Relaxed structures: Pnma P2O5(100) on P3221 SiO2(10-11)

2 cells of P2O5(100) on 2 of SiO2(10-11), with [010] along [1-210]; the film is strained by −0.3% and −3.6% in the plane and +1.1% along its normal. The learned potential PET-MAD placed the film on the substrate, for up to three pairs of terminations. DFT then relaxed up to 6 Å on each side of the interface, with the rest of the substrate held and the rest of the film rigid, and the same atoms of each slab alone.

The interface (152 O, 32 P and 36 Si atoms), relaxed in r2SCAN+rVV10:
220
Lattice="4.874 0 0 0 13.6808 0 0 0 53.76" pbc="T T F"
O 4.256 2.595 7.216
O 1.819 9.435 7.216
Si 3.633 3.105 8.509
Si 1.196 9.945 8.509
O 3.651 4.836 8.708
O 1.214 11.677 8.708
O 2.072 2.795 8.896
O 4.509 9.635 8.896
Si 3.029 5.871 9.671
Si 0.592 12.712 9.671
O 1.151 0.482 9.767
O 3.588 7.322 9.767
O 4.458 2.668 9.904
O 2.021 9.509 9.904
Si 1.095 2.146 9.958
Si 3.532 8.986 9.958
O 1.733 5.514 10.513
O 4.17 12.354 10.513
O 1.631 2.411 11.465
O 4.068 9.251 11.465
Si 1.123 5.906 11.987
Si 3.56 12.747 11.987
O 3.544 0.659 12.091
O 4.487 5.304 12.082
O 1.107 7.499 12.091
O 2.05 12.145 12.082
Si 2.595 1.862 12.617
Si 0.158 8.702 12.617
O 2.075 5.252 13.103
O 4.512 12.092 13.103
O 3.544 3.045 13.162
O 1.107 9.886 13.162
Si 3.569 4.657 13.289
Si 1.132 11.497 13.289
O 1.675 1.264 13.798
O 4.112 8.105 13.798
O 4.112 5.041 14.757
O 1.675 11.881 14.757
Si 1.132 1.648 15.267
Si 3.569 8.488 15.267
O 1.107 3.26 15.393
O 3.544 10.1 15.393
O 4.529 1.033 15.462
O 2.092 7.874 15.462
Si 0.173 4.455 15.938
Si 2.61 11.295 15.938
O 2.092 1.036 16.415
O 4.529 7.876 16.415
O 1.107 5.65 16.483
O 3.544 12.49 16.483
Si 3.569 0.421 16.61
Si 1.132 7.262 16.61
O 4.112 3.869 17.12
O 1.675 10.709 17.12
O 4.112 0.805 18.078
O 1.675 7.645 18.078
Si 3.569 4.253 18.588
Si 1.132 11.093 18.588
O 3.544 5.864 18.715
O 1.107 12.705 18.715
O 2.092 3.638 18.783
O 4.529 10.478 18.783
Si 0.173 0.219 19.26
Si 2.61 7.059 19.26
O 4.529 3.641 19.737
O 2.092 10.481 19.737
O 1.107 1.414 19.805
O 3.544 8.255 19.805
Si 1.132 3.026 19.932
Si 3.569 9.866 19.932
O 1.675 6.474 20.442
O 4.112 13.314 20.442
O 1.675 3.41 21.4
O 4.112 10.25 21.4
Si 3.603 0.048 21.911
Si 1.145 6.841 21.928
O 3.628 1.663 22.004
O 1.056 8.444 22.073
O 2.098 13.21 22.126
O 4.578 6.164 22.184
Si 2.609 2.784 22.566
Si 0.218 9.727 22.567
O 1.25 10.9 22.952
O 2.134 6.267 23.07
O 4.535 13.054 23.051
O 3.489 3.981 23.19
Si 1.163 12.486 23.219
Si 3.571 5.587 23.31
O 1.685 2.086 23.701
O 4.162 9.395 23.822
O 1.629 12.752 24.739
O 4.056 5.943 24.823
O 1.068 4.17 25.067
Si 1.252 2.558 25.19
O 2.147 8.912 25.326
Si 3.623 9.534 25.326
O 4.827 1.751 25.675
Si 0.402 5.45 25.748
O 3.462 11.093 25.808
O 1.392 6.631 26.117
Si 2.434 12.308 26.052
O 2.415 2.353 26.265
O 4.631 8.744 26.293
Si 1.275 8.209 26.502
O 3.242 13.549 26.627
Si 3.646 1.437 26.758
O 1.219 11.778 27.105
O 4.765 4.89 27.237
O 1.922 8.701 27.903
O 3.944 1.896 28.259
P 0.692 11.467 28.504
P 0.544 4.589 28.584
O 0.985 0.504 28.681
O 0.985 3.143 28.685
O 1.927 5.307 28.744
O 0.216 7.304 28.699
O 0.201 10.04 28.691
O 4.214 12.206 28.749
P 0.801 8.573 29.216
P 0.407 1.716 29.305
O 1.818 11.707 29.503
O 4.335 4.837 29.635
P 2.865 5.305 30.099
P 3.253 12.148 30.076
O 3.017 6.796 30.252
O 1.936 8.929 30.29
O 3.084 13.628 30.29
O 1.748 1.96 30.475
O 4.307 2.014 30.549
O 4.474 8.776 30.484
P 3.174 8.208 31.022
P 2.961 1.335 31.114
O 2.379 4.415 31.113
O 3.68 11.21 31.073
O 0.581 6.6 31.77
O 0.624 13.425 31.767
O 3.015 8.099 32.463
O 3.035 1.164 32.56
P 0.608 6.138 33.144
P 0.603 12.977 33.144
O 1.822 5.21 33.469
O 4.261 5.213 33.47
O 1.822 12.05 33.469
O 4.261 12.053 33.47
O 0.603 2.783 33.732
O 0.603 9.623 33.732
O 0.602 0.275 34.365
O 0.602 7.116 34.365
P 3.042 5.225 34.462
P 3.042 12.065 34.462
P 0.603 1.794 34.776
P 0.603 8.634 34.776
O 3.04 3.706 34.87
O 3.04 10.547 34.87
O 3.043 6.214 35.509
O 3.043 13.055 35.509
O 1.827 1.783 35.763
O 4.256 1.785 35.767
O 1.827 8.623 35.763
O 4.256 8.625 35.767
P 3.04 2.723 36.082
P 3.04 9.564 36.082
O 0.604 4.44 36.379
O 0.604 11.28 36.379
O 3.04 3.27 37.43
O 3.04 10.111 37.43
P 0.605 4.99 37.724
P 0.605 11.831 37.724
O 1.824 5.925 38.035
O 4.261 5.924 38.035
O 1.824 12.765 38.035
O 4.261 12.765 38.035
O 0.602 1.505 38.302
O 0.602 8.346 38.302
O 0.604 4.014 38.942
O 0.604 10.855 38.942
P 3.042 5.92 39.029
P 3.042 12.76 39.029
P 0.604 2.495 39.349
P 0.604 9.335 39.349
O 3.043 0.599 39.434
O 3.043 7.439 39.434
O 3.044 4.925 40.072
O 3.044 11.765 40.072
O 1.824 2.506 40.342
O 4.256 2.505 40.34
O 1.824 9.347 40.342
O 4.256 9.345 40.34
P 3.041 1.567 40.661
P 3.041 8.408 40.661
O 0.6 6.675 40.969
O 0.6 13.515 40.969
O 3.039 1.021 42.008
O 3.039 7.861 42.008
P 0.602 6.085 42.299
P 0.602 12.926 42.299
O 1.818 5.137 42.575
O 4.26 5.136 42.575
O 1.818 11.978 42.575
O 4.26 11.976 42.575
O 0.602 2.666 42.942
O 0.602 9.506 42.942
O 0.598 0.164 43.573
P 3.039 5.083 43.578
O 0.598 7.004 43.573
P 3.039 11.923 43.578
O 3.04 3.545 43.917
O 3.04 10.386 43.917
P 0.603 1.678 43.995
P 0.603 8.518 43.995
O 3.04 6.004 44.687
O 3.04 12.844 44.687
O 1.823 1.702 44.995
O 4.269 1.713 45.009
O 1.823 8.542 44.995
O 4.269 8.553 45.009
P 3.04 2.684 45.253
P 3.04 9.524 45.253
O 3.032 3.373 46.514
O 3.032 10.213 46.514

The slab of P3221 SiO2(10-11) alone (72 O and 36 Si atoms), relaxed in r2SCAN+rVV10:
108
Lattice="4.874 0 0 0 13.6808 0 0 0 34.56" pbc="T T F"
O 4.256 2.595 6.855
O 1.819 9.435 6.855
Si 3.633 3.105 8.148
Si 1.196 9.945 8.148
O 3.651 4.836 8.347
O 1.214 11.677 8.347
O 2.072 2.795 8.536
O 4.509 9.635 8.536
Si 3.029 5.871 9.31
Si 0.592 12.712 9.31
O 1.151 0.482 9.406
O 3.588 7.322 9.406
O 4.458 2.668 9.544
O 2.021 9.509 9.544
Si 1.095 2.146 9.597
Si 3.532 8.986 9.597
O 1.733 5.514 10.153
O 4.17 12.354 10.153
O 1.631 2.411 11.104
O 4.068 9.251 11.104
Si 1.123 5.906 11.627
Si 3.56 12.747 11.627
O 3.544 0.659 11.73
O 4.487 5.304 11.722
O 1.107 7.499 11.73
O 2.05 12.145 11.722
Si 2.595 1.862 12.256
Si 0.158 8.702 12.256
O 2.075 5.252 12.742
O 4.512 12.092 12.742
O 3.544 3.045 12.801
O 1.107 9.886 12.801
Si 3.569 4.657 12.928
Si 1.132 11.497 12.928
O 1.675 1.264 13.438
O 4.112 8.105 13.438
O 4.112 5.041 14.396
O 1.675 11.881 14.396
Si 1.132 1.648 14.906
Si 3.569 8.488 14.906
O 1.107 3.26 15.033
O 3.544 10.1 15.033
O 4.529 1.033 15.101
O 2.092 7.874 15.101
Si 0.173 4.455 15.578
Si 2.61 11.295 15.578
O 2.092 1.036 16.054
O 1.107 5.65 16.123
O 4.529 7.876 16.054
O 3.544 12.49 16.123
Si 3.569 0.421 16.249
Si 1.132 7.262 16.249
O 4.112 3.869 16.759
O 1.675 10.709 16.759
O 4.112 0.805 17.718
O 1.675 7.645 17.718
Si 3.569 4.253 18.227
Si 1.132 11.093 18.227
O 2.092 3.638 18.422
O 3.544 5.864 18.354
O 4.529 10.478 18.422
O 1.107 12.705 18.354
Si 0.173 0.219 18.899
Si 2.61 7.059 18.899
O 1.107 1.414 19.444
O 4.529 3.641 19.376
O 3.544 8.255 19.444
O 2.092 10.481 19.376
Si 1.132 3.026 19.571
Si 3.569 9.866 19.571
O 1.675 6.474 20.081
O 4.112 13.314 20.081
O 1.675 3.41 21.039
O 4.112 10.25 21.039
Si 3.497 0.04 21.51
Si 1.06 6.88 21.51
O 3.509 1.633 21.621
O 1.072 8.473 21.621
O 4.417 6.325 21.659
O 1.98 13.165 21.659
Si 2.591 2.818 22.249
Si 0.153 9.658 22.249
O 3.579 4.042 22.674
O 1.944 6.141 22.71
O 1.141 10.883 22.675
O 4.38 12.982 22.71
Si 3.495 5.628 22.777
Si 1.058 12.469 22.777
O 1.702 2.336 23.454
O 4.138 9.176 23.453
O 4.131 6.038 24.247
O 1.694 12.879 24.247
O 4.433 1.66 24.266
O 1.994 8.5 24.266
Si 0.893 2.451 24.955
O 1.041 4.148 25.008
Si 0.573 5.611 25.017
Si 3.328 9.292 24.954
O 3.476 10.989 25.009
Si 3.009 12.452 25.017
Si 3.667 1.493 25.704
Si 1.228 8.333 25.704
O 2.121 1.803 25.83
O 4.556 8.643 25.829
O 1.274 6.654 25.949
O 3.711 13.494 25.949
O 4.731 2.415 26.451
O 2.293 9.256 26.45

The strained slab of Pnma P2O5(100) alone (80 O and 32 P atoms), relaxed in r2SCAN+rVV10:
112
Lattice="4.874 0 0 0 13.6808 0 0 0 33.6" pbc="T T F"
O 0.596 4.329 7.199
O 0.598 11.169 7.2
P 0.598 5.026 8.456
P 0.599 11.865 8.457
O 1.824 5.998 8.705
O 4.248 6.001 8.706
O 1.824 12.838 8.704
O 4.249 12.84 8.706
O 0.598 1.697 9.03
O 0.598 8.536 9.03
P 3.035 6.027 9.712
P 3.036 12.866 9.712
O 0.599 4.162 9.795
O 0.599 11 9.795
O 3.035 0.698 10.138
P 0.598 2.624 10.134
O 3.035 7.54 10.139
P 0.598 9.463 10.134
O 3.035 5.038 10.765
O 3.036 11.877 10.765
O 1.818 2.571 11.138
O 4.252 2.571 11.137
O 1.818 9.411 11.138
O 4.252 9.41 11.138
P 3.035 1.618 11.411
P 3.035 8.458 11.413
O 0.6 6.687 11.688
O 0.601 13.529 11.688
O 3.035 1.032 12.743
O 3.035 7.873 12.744
P 0.6 6.146 13.038
P 0.6 12.986 13.038
O 1.817 5.21 13.367
O 4.257 5.213 13.368
O 1.817 12.05 13.367
O 4.257 12.053 13.368
O 0.598 2.783 13.63
O 0.598 9.623 13.63
O 0.597 0.275 14.263
O 0.597 7.116 14.263
P 3.037 5.225 14.36
P 3.037 12.065 14.36
P 0.598 1.793 14.674
P 0.598 8.634 14.674
O 3.035 3.706 14.768
O 3.035 10.546 14.768
O 3.038 6.214 15.407
O 3.038 13.055 15.407
O 1.822 1.782 15.661
O 4.251 1.785 15.664
O 1.822 8.623 15.661
O 4.251 8.625 15.664
P 3.035 2.723 15.98
P 3.035 9.563 15.98
O 0.599 4.439 16.277
O 0.599 11.28 16.277
O 3.035 3.27 17.328
O 3.035 10.11 17.328
P 0.6 4.99 17.622
P 0.6 11.83 17.622
O 1.819 5.925 17.933
O 4.256 5.924 17.933
O 1.819 12.765 17.933
O 4.256 12.764 17.933
O 0.597 1.505 18.2
O 0.597 8.345 18.2
O 0.6 4.014 18.84
O 0.6 10.854 18.84
P 3.037 5.919 18.927
P 3.037 12.76 18.927
P 0.599 2.494 19.247
P 0.599 9.335 19.247
O 3.038 0.598 19.332
O 3.038 7.439 19.332
O 3.04 4.925 19.97
O 3.04 11.765 19.97
O 1.819 2.506 20.24
O 4.251 2.505 20.238
O 1.819 9.346 20.24
O 4.251 9.345 20.238
P 3.036 1.567 20.559
P 3.036 8.408 20.559
O 0.596 6.675 20.867
O 0.596 13.515 20.867
O 3.034 1.021 21.906
O 3.034 7.861 21.906
P 0.597 6.085 22.197
P 0.597 12.925 22.197
O 1.813 5.137 22.472
O 4.255 5.135 22.473
O 1.813 11.977 22.472
O 4.255 11.976 22.473
O 0.597 2.665 22.84
O 0.597 9.506 22.84
O 0.593 0.164 23.471
P 3.034 5.082 23.476
O 0.593 7.004 23.471
P 3.034 11.923 23.476
O 3.035 3.545 23.814
O 3.035 10.385 23.814
P 0.598 1.677 23.893
P 0.598 8.518 23.893
O 3.035 6.003 24.585
O 3.035 12.844 24.585
O 1.818 1.702 24.893
O 4.264 1.712 24.907
O 1.818 8.542 24.893
O 4.264 8.553 24.907
P 3.035 2.683 25.151
P 3.035 9.524 25.151
O 3.027 3.372 26.412
O 3.027 10.213 26.412

The interface (152 O, 32 P and 36 Si atoms), relaxed in r2SCAN+rVV10:
220
Lattice="4.874 0 0 0 13.6808 0 0 0 51.84" pbc="T T F"
O 3.217 0.142 6.693
O 0.78 6.982 6.693
O 3.18 5.485 6.84
O 0.743 12.325 6.84
Si 2.142 6.693 7.303
Si 4.579 13.533 7.303
O 1.702 3.316 7.425
O 4.139 10.157 7.425
Si 2.88 4.304 7.883
Si 0.443 11.144 7.883
O 0.51 1.047 8.038
O 2.947 7.887 8.038
Si 0.67 2.579 8.431
O 4.133 3.442 8.447
Si 3.107 9.419 8.431
O 1.696 10.282 8.447
O 1.983 5.482 8.882
O 4.42 12.323 8.882
O 1.455 2.608 9.88
O 3.892 9.449 9.88
O 3.413 0.697 10.251
Si 1.172 5.924 10.272
O 0.976 7.538 10.251
Si 3.609 12.764 10.272
O 4.59 5.261 10.473
O 2.153 12.101 10.473
Si 2.519 1.904 10.89
Si 0.082 8.745 10.89
O 2.13 5.372 11.448
O 4.567 12.213 11.448
O 3.544 3.045 11.469
O 1.107 9.886 11.469
Si 3.569 4.657 11.596
Si 1.132 11.497 11.596
O 1.675 1.264 12.106
O 4.112 8.105 12.106
O 4.112 5.041 13.064
O 1.675 11.881 13.064
Si 1.132 1.648 13.574
Si 3.569 8.488 13.574
O 1.107 3.26 13.701
O 3.544 10.1 13.701
O 4.529 1.033 13.769
O 2.092 7.874 13.769
Si 0.173 4.455 14.246
Si 2.61 11.295 14.246
O 2.092 1.036 14.722
O 4.529 7.876 14.722
O 1.107 5.65 14.791
O 3.544 12.49 14.791
Si 3.569 0.421 14.917
Si 1.132 7.262 14.917
O 4.112 3.869 15.427
O 1.675 10.709 15.427
O 4.112 0.805 16.386
O 1.675 7.645 16.386
Si 3.569 4.253 16.895
Si 1.132 11.093 16.895
O 3.544 5.864 17.022
O 1.107 12.705 17.022
O 2.092 3.638 17.09
O 4.529 10.478 17.09
Si 0.173 0.219 17.567
Si 2.61 7.059 17.567
O 4.529 3.641 18.044
O 2.092 10.481 18.044
O 1.107 1.414 18.112
O 3.544 8.255 18.112
Si 1.132 3.026 18.239
Si 3.569 9.866 18.239
O 1.675 6.474 18.749
O 4.112 13.314 18.749
O 1.675 3.41 19.707
O 4.112 10.25 19.707
Si 1.15 6.846 20.221
O 1.159 8.462 20.265
Si 3.651 13.673 20.268
O 3.477 1.595 20.415
O 4.547 6.252 20.465
O 2.263 12.932 20.591
Si 0.185 9.602 20.844
Si 2.587 2.846 20.909
O 3.558 4.023 21.439
O 2.098 6.237 21.376
O 4.707 13.161 21.38
O 1.091 10.774 21.463
Si 3.575 5.635 21.601
Si 1.203 12.369 21.67
O 1.535 2.412 22.047
O 4.144 8.867 21.965
O 4.042 6.006 23.101
O 3.674 11.031 23.225
O 1.63 12.617 23.223
O 4.252 1.953 23.442
Si 3.595 9.393 23.384
Si 0.861 2.61 23.483
O 2.163 8.663 23.666
O 0.847 4.161 23.967
Si 2.866 12.105 24.148
Si 4.758 5.4 24.423
O 1.766 1.732 24.516
O 4.578 8.992 24.61
Si 3.332 1.383 24.657
O 3.591 13.456 24.678
Si 1.132 8.271 24.869
O 0.786 6.665 25.015
O 3.551 4.718 25.325
O 2.461 11.059 25.331
O 3.821 2.415 25.868
O 1.771 9.012 26.205
P 3.337 3.71 26.626
P 2.629 10.303 26.741
O 1.875 4.334 26.916
O 4.114 11.108 26.965
O 2.902 0.238 27.263
O 4.424 4.467 27.427
O 3.184 6.889 27.381
O 1.661 11.256 27.494
O 3.042 2.677 28.032
O 3.127 9.365 28.012
P 0.889 4.431 28.207
P 0.26 11.252 28.201
P 2.921 1.181 28.376
P 3.163 7.877 28.444
O 0.917 5.961 28.549
O 0.257 12.803 28.49
O 1.654 1.024 29.312
O 0.932 3.499 29.301
O 0.228 10.348 29.326
O 4.405 7.827 29.414
O 4.087 1.055 29.452
O 1.968 7.89 29.489
P 0.437 0.112 29.71
P 0.763 6.931 29.785
O 3.094 5.225 30.127
O 2.969 12.063 30.122
O 0.694 6.4 31.136
O 0.533 13.273 31.065
P 3.037 4.685 31.477
P 3.03 11.529 31.47
O 1.816 3.756 31.803
O 4.25 3.752 31.802
O 1.816 10.596 31.803
O 4.25 10.592 31.802
O 3.031 1.325 32.066
O 3.031 8.166 32.066
O 3.03 5.658 32.698
O 3.03 12.499 32.698
P 0.596 3.767 32.795
P 0.596 10.608 32.795
P 3.031 0.336 33.109
P 3.031 7.176 33.109
O 0.594 2.248 33.203
O 0.594 9.089 33.203
O 0.597 4.757 33.842
O 0.597 11.597 33.842
O 1.81 0.327 34.1
O 4.255 0.325 34.096
O 1.81 7.168 34.1
O 4.255 7.165 34.096
P 0.594 1.266 34.415
P 0.594 8.106 34.415
O 3.032 2.982 34.712
O 3.032 9.822 34.712
O 0.594 1.813 35.763
O 0.594 8.653 35.763
P 3.033 3.533 36.057
P 3.033 10.373 36.057
O 1.815 4.467 36.368
O 4.252 4.467 36.369
O 1.815 11.307 36.368
O 4.252 11.308 36.369
O 3.03 0.048 36.635
O 3.03 6.888 36.635
O 3.033 2.557 37.275
O 3.033 9.397 37.275
P 0.596 4.462 37.362
P 0.596 11.302 37.362
P 3.032 1.037 37.682
P 3.032 7.877 37.682
O 0.597 5.981 37.767
O 0.597 12.822 37.767
O 0.599 3.467 38.405
O 0.599 10.308 38.405
O 1.81 1.047 38.673
O 4.252 1.048 38.675
O 1.81 7.888 38.673
O 4.252 7.889 38.675
P 0.595 0.11 38.994
P 0.595 6.95 38.994
O 3.028 5.217 39.302
O 3.028 12.058 39.302
O 0.593 6.404 40.341
O 0.593 13.244 40.341
P 3.03 4.628 40.632
P 3.03 11.468 40.632
O 1.814 3.678 40.908
O 4.246 3.68 40.908
O 1.814 10.518 40.908
O 4.246 10.52 40.908
O 3.03 1.208 41.275
O 3.03 8.048 41.275
P 0.593 3.625 41.911
O 3.026 5.547 41.906
P 0.593 10.466 41.911
O 3.026 12.387 41.906
O 0.594 2.088 42.25
O 0.594 8.928 42.25
P 3.031 0.22 42.328
P 3.031 7.06 42.328
O 0.594 4.546 43.02
O 0.594 11.386 43.02
O 4.251 0.244 43.328
O 1.823 0.255 43.342
O 1.823 7.095 43.342
O 4.251 7.085 43.328
P 0.594 1.226 43.586
P 0.594 8.066 43.586
O 0.586 1.915 44.847
O 0.586 8.755 44.847
